Relaxed surfaces of LiRh3Ge6 (P-3m1)

Miller indices refer to the conventional cell with roughly a = 4.2 Å, c = 10.3 Å. A slab's termination, or an adsorbate's site, needn't be the most stable one. Unless it was free, the lattice is the bulk crystal's, which may come from another functional.

A (0001) slab (24 Ge, 4 Li and 12 Rh atoms), relaxed in r2SCAN:
40
Lattice="4.2102 0 0 0 7.2923 0 0 0 34.9429" pbc="T T F"
Li 0 7.271 7.224
Ge 2.105 1.268 8.225
Ge 0 4.787 8.215
Rh 0 2.395 8.922
Rh 2.105 6.098 8.89
Ge 2.105 3.663 9.776
Ge 0 7.264 9.867
Ge 0 2.417 11.446
Ge 2.105 6.062 11.441
Rh 2.105 3.635 12.306
Rh 0 7.273 12.342
Ge 2.105 1.207 13.182
Ge 0 4.846 13.182
Ge 2.105 3.637 14.798
Ge 0 7.285 14.821
Rh 2.105 1.212 15.807
Rh 0 4.849 15.801
Ge 0 2.425 16.479
Ge 2.105 6.072 16.477
Li 2.105 3.647 17.462
Li 0 7.291 17.481
Ge 2.105 1.221 18.464
Ge 0 4.866 18.466
Rh 0 2.434 19.135
Rh 2.105 6.09 19.142
Ge 0 0.009 20.145
Ge 2.105 3.654 20.122
Ge 0 2.44 21.761
Ge 2.105 6.093 21.761
Rh 0 0.011 22.636
Rh 2.105 3.666 22.6
Ge 2.105 1.229 23.497
Ge 0 4.877 23.501
Ge 2.105 3.675 25.076
Ge 0 7.275 25.167
Rh 2.105 1.251 26.02
Rh 0 4.84 26.053
Ge 0 2.378 26.718
Ge 2.105 6.151 26.728
Li 2.105 3.668 27.719

A (0001) slab (12 Ge, 2 Li and 6 Rh atoms), relaxed in r2SCAN with the first 11 atoms held:
20
Lattice="4.2102 0 0 -2.1051 3.6462 0 0 0 33.957" pbc="T T F"
Ge 0 2.431 11.465
Rh 0 0 12.321
Ge 2.105 1.215 13.176
Ge 0 0 14.805
Rh 2.105 1.215 15.783
Ge 0 2.431 16.486
Li 0 0 17.471
Ge 2.105 1.215 18.457
Rh 0 2.431 19.16
Ge 0 0 20.137
Ge 0 2.431 21.767
Li 0 0 7.221
Ge 2.105 1.215 8.265
Rh 0 2.431 8.844
Ge 0 0 9.857
Rh 0 0 22.616
Ge 2.105 1.215 23.481
Ge 0 0 25.162
Rh 2.105 1.215 25.959
Ge 0 2.431 26.716

A (10-11) slab (36 Ge, 6 Li and 18 Rh atoms), relaxed in r2SCAN:
60
Lattice="8.4205 0 0 2.1051 10.9277 0 0 0 24.6516" pbc="T T F"
Li 8.415 0.029 7.098
Ge 4.273 9.64 7.98
Ge 8.351 9.64 7.991
Ge 4.207 2.425 8.166
Ge 8.417 2.496 8.162
Ge 2.105 6.098 8.19
Ge 6.31 6.063 8.205
Rh 2.078 1.146 8.881
Rh 6.34 1.153 8.881
Rh 6.305 8.518 8.883
Rh 2.112 8.595 8.861
Rh 4.201 4.827 8.99
Rh 8.427 4.853 8.976
Ge 4.212 0.082 9.668
Ge 2.104 3.601 9.737
Ge 6.315 3.605 9.737
Ge 4.192 7.221 9.716
Ge 8.438 7.241 9.704
Ge 8.418 0.101 9.793
Li 4.23 9.726 10.664
Li 8.401 9.728 10.68
Ge 2.11 1.295 11.443
Ge 6.307 1.3 11.442
Ge 6.311 8.336 11.374
Ge 2.11 8.355 11.356
Ge 4.208 4.867 11.488
Ge 8.423 4.874 11.476
Rh 2.1 3.636 12.326
Rh 6.32 3.642 12.326
Rh 8.429 7.328 12.348
Rh 2.097 10.877 12.304
Rh 6.32 10.88 12.27
Rh 4.205 7.326 12.382
Ge 4.212 2.411 13.164
Ge 8.418 2.404 13.176
Ge 2.114 5.978 13.21
Ge 6.311 5.983 13.209
Ge 4.214 9.87 13.278
Ge 8.416 9.851 13.295
Li 2.125 8.478 13.972
Li 6.295 8.479 13.988
Ge 8.403 0.037 14.948
Ge 4.228 0.057 14.936
Ge 2.106 3.673 14.914
Ge 6.317 3.677 14.915
Ge 8.423 7.177 14.859
Ge 4.209 7.196 14.984
Rh 8.414 2.425 15.676
Rh 4.22 2.45 15.662
Rh 2.081 6.125 15.771
Rh 6.343 6.132 15.771
Rh 8.413 9.611 15.79
Rh 4.22 9.687 15.768
Ge 2.111 1.215 16.447
Ge 6.315 1.18 16.462
Ge 8.424 4.782 16.489
Ge 4.214 4.853 16.485
Ge 2.175 8.565 16.66
Ge 6.253 8.566 16.672
Li 8.426 7.249 17.553

A (10-12) slab (24 Ge, 4 Li and 12 Rh atoms), relaxed in r2SCAN:
40
Lattice="4.2102 0 0 0 12.6213 0 0 0 26.1392" pbc="T T F"
Ge 0 1.924 7.458
Li 2.105 10.153 7.518
Rh 2.105 0.479 7.933
Ge 2.105 5.544 8.319
Ge 0 11.812 8.265
Rh 0 4.127 8.741
Ge 0 9.14 8.903
Ge 2.105 2.714 9.12
Rh 2.105 7.862 9.507
Ge 0 6.292 10
Ge 2.105 12.558 10.281
Rh 0 11.133 10.76
Ge 0 3.506 11.143
Ge 2.105 9.881 11.113
Rh 2.105 2.097 11.584
Li 0 8.445 11.577
Ge 2.105 6.943 11.909
Ge 0 0.708 12.073
Rh 0 5.721 12.554
Ge 2.105 4.201 12.921
Ge 0 10.508 13.218
Rh 2.105 8.988 13.585
Ge 2.105 1.38 14.066
Ge 0 7.766 14.23
Li 2.105 6.265 14.562
Rh 0 12.612 14.555
Ge 0 4.829 15.026
Ge 2.105 11.203 14.996
Rh 2.105 3.576 15.379
Ge 0 2.151 15.859
Ge 2.105 8.417 16.139
Rh 0 6.847 16.632
Ge 0 11.996 17.019
Ge 2.105 5.569 17.236
Rh 2.105 10.583 17.398
Ge 0 9.165 17.82
Ge 2.105 2.897 17.874
Rh 0 1.608 18.206
Li 0 4.557 18.622
Ge 2.105 0.164 18.681

A (10-13) slab (30 Ge, 5 Li and 15 Rh atoms), relaxed in r2SCAN with the first 21 atoms held:
50
Lattice="4.2102 0 0 2.1051 15.0257 0 0 0 27.9569" pbc="T T F"
Rh 2.105 0.877 11.479
Ge 2.105 14.431 11.689
Ge 2.105 11.545 12.17
Rh 4.21 9.99 12.291
Ge 2.105 8.623 12.613
Li 4.21 7.063 12.729
Ge 2.105 5.502 12.844
Rh 4.21 4.135 13.166
Ge 2.105 2.58 13.288
Ge 4.21 14.719 13.768
Rh 2.105 13.248 13.978
Ge 4.21 11.777 14.189
Ge 4.21 8.89 14.669
Rh 2.105 7.335 14.791
Ge 4.21 5.969 15.113
Li 2.105 4.408 15.228
Ge 4.21 2.848 15.344
Rh 2.105 1.481 15.666
Ge 2.105 14.952 15.787
Ge 2.105 12.065 16.268
Rh 4.21 10.594 16.478
Ge 4.211 1.676 7.385
Rh 2.106 0.205 7.59
Li 4.211 12.339 7.735
Ge 2.107 13.976 7.701
Ge 2.105 4.934 8.961
Rh 4.211 3.538 9.074
Ge 2.106 2.066 9.232
Li 2.107 9.633 9.84
Rh 2.106 12.543 9.795
Ge 4.209 14.13 9.768
Ge 4.211 8.094 10.186
Ge 4.212 11.267 10.155
Rh 2.107 6.853 10.704
Ge 4.211 5.268 10.835
Ge 4.21 2.346 11.286
Ge 2.106 9.123 16.655
Ge 2.106 6.13 17.136
Rh 4.211 4.529 17.283
Ge 2.106 3.17 17.695
Ge 2.105 0.325 17.927
Rh 2.106 14.013 18.1
Ge 4.211 12.455 18.22
Ge 4.211 9.37 18.686
Rh 2.106 7.92 18.838
Li 4.211 1.881 18.872
Ge 4.212 6.492 18.981
Ge 2.105 12.572 20.123
Rh 4.211 11.194 20.32
Ge 2.106 9.783 20.54
